Relaxed structures: P42/mnm MgF2(100) on Fm-3m ZrO2(111)

4 cells of MgF2(100) on 5 of ZrO2(111), with [001] along [1-21]; the film is strained by +2.8% and −2.1% in the plane and +0.1% along its normal. The learned potential PET-MAD placed the film on the substrate, for up to three pairs of terminations. DFT then relaxed up to 6 Å on each side of the interface, with the rest of the substrate held and the rest of the film rigid, and the same atoms of each slab alone.

The strained slab of P42/mnm MgF2(100) alone (64 F and 32 Mg atoms), relaxed in r2SCAN+rVV10:
96
Lattice="0 6.2226 0 -8.9815 -3.1113 0 0 0 32" pbc="T T F"
F -7.434 -0.269 6.963
F -2.944 -0.269 6.964
F -7.434 2.842 6.963
F -2.944 2.842 6.963
Mg -6.81 -1.825 7.894
Mg -6.81 1.286 7.893
Mg -2.32 1.286 7.894
Mg -2.32 4.398 7.894
F -5.743 -0.269 8.733
F -1.252 -0.269 8.732
F -5.743 2.842 8.733
F -1.252 2.842 8.732
F -8.045 -1.825 9.385
F -8.045 1.286 9.385
F -3.554 1.286 9.385
F -3.554 4.398 9.385
Mg -4.496 -0.269 10.236
Mg -4.496 2.842 10.236
Mg -0.005 2.842 10.236
Mg -0.005 5.953 10.236
F -5.414 -1.825 11.113
F -5.414 1.286 11.113
F -0.923 1.286 11.113
F -0.923 4.398 11.113
F -7.656 -0.269 11.675
F -3.165 -0.269 11.675
F -7.656 2.842 11.675
F -3.165 2.842 11.675
Mg -6.746 -1.824 12.557
Mg -6.746 1.287 12.557
Mg -2.255 1.287 12.557
Mg -2.255 4.399 12.557
F -5.852 -0.272 13.445
F -1.362 -0.272 13.445
F -5.852 2.84 13.445
F -1.362 2.84 13.445
F -8.1 -1.827 13.961
F -8.1 1.284 13.961
F -3.609 1.284 13.961
F -3.609 4.396 13.961
Mg -4.501 -0.268 14.851
Mg -4.501 2.843 14.851
Mg -0.01 2.843 14.851
Mg -0.01 5.954 14.851
F -5.393 -1.822 15.743
F -5.393 1.289 15.743
F -0.902 1.289 15.743
F -0.902 4.401 15.743
F -7.641 -0.265 16.26
F -3.151 -0.265 16.26
F -7.641 2.846 16.26
F -3.151 2.846 16.26
Mg -6.746 -1.824 17.148
Mg -6.746 1.287 17.148
Mg -2.255 1.287 17.148
Mg -2.255 4.399 17.148
F -5.852 -0.272 18.037
F -1.362 -0.272 18.037
F -5.852 2.84 18.037
F -1.362 2.84 18.037
F -8.1 -1.827 18.552
F -8.1 1.284 18.552
F -3.609 1.284 18.552
F -3.609 4.396 18.552
Mg -4.501 -0.268 19.443
Mg -4.501 2.843 19.443
Mg -0.01 2.843 19.443
Mg -0.01 5.954 19.443
F -5.41 -1.825 20.325
F -5.41 1.286 20.325
F -0.919 1.286 20.325
F -0.919 4.397 20.325
F -7.661 -0.27 20.881
F -3.17 -0.27 20.881
F -7.661 2.841 20.881
F -3.17 2.841 20.881
Mg -6.745 -1.826 21.756
Mg -6.745 1.286 21.756
Mg -2.254 1.286 21.756
Mg -2.254 4.397 21.756
F -5.804 -0.27 22.616
F -1.313 -0.271 22.616
F -5.804 2.841 22.616
F -1.313 2.841 22.616
F -7.992 -1.824 23.263
F -7.992 1.287 23.263
F -3.502 1.287 23.263
F -3.502 4.398 23.263
Mg -4.564 -0.271 24.105
Mg -4.564 2.841 24.105
Mg -0.074 2.841 24.105
Mg -0.074 5.952 24.105
F -5.176 1.284 25.053
F -0.685 1.284 25.053
F -5.176 4.396 25.053
F -0.685 4.396 25.053
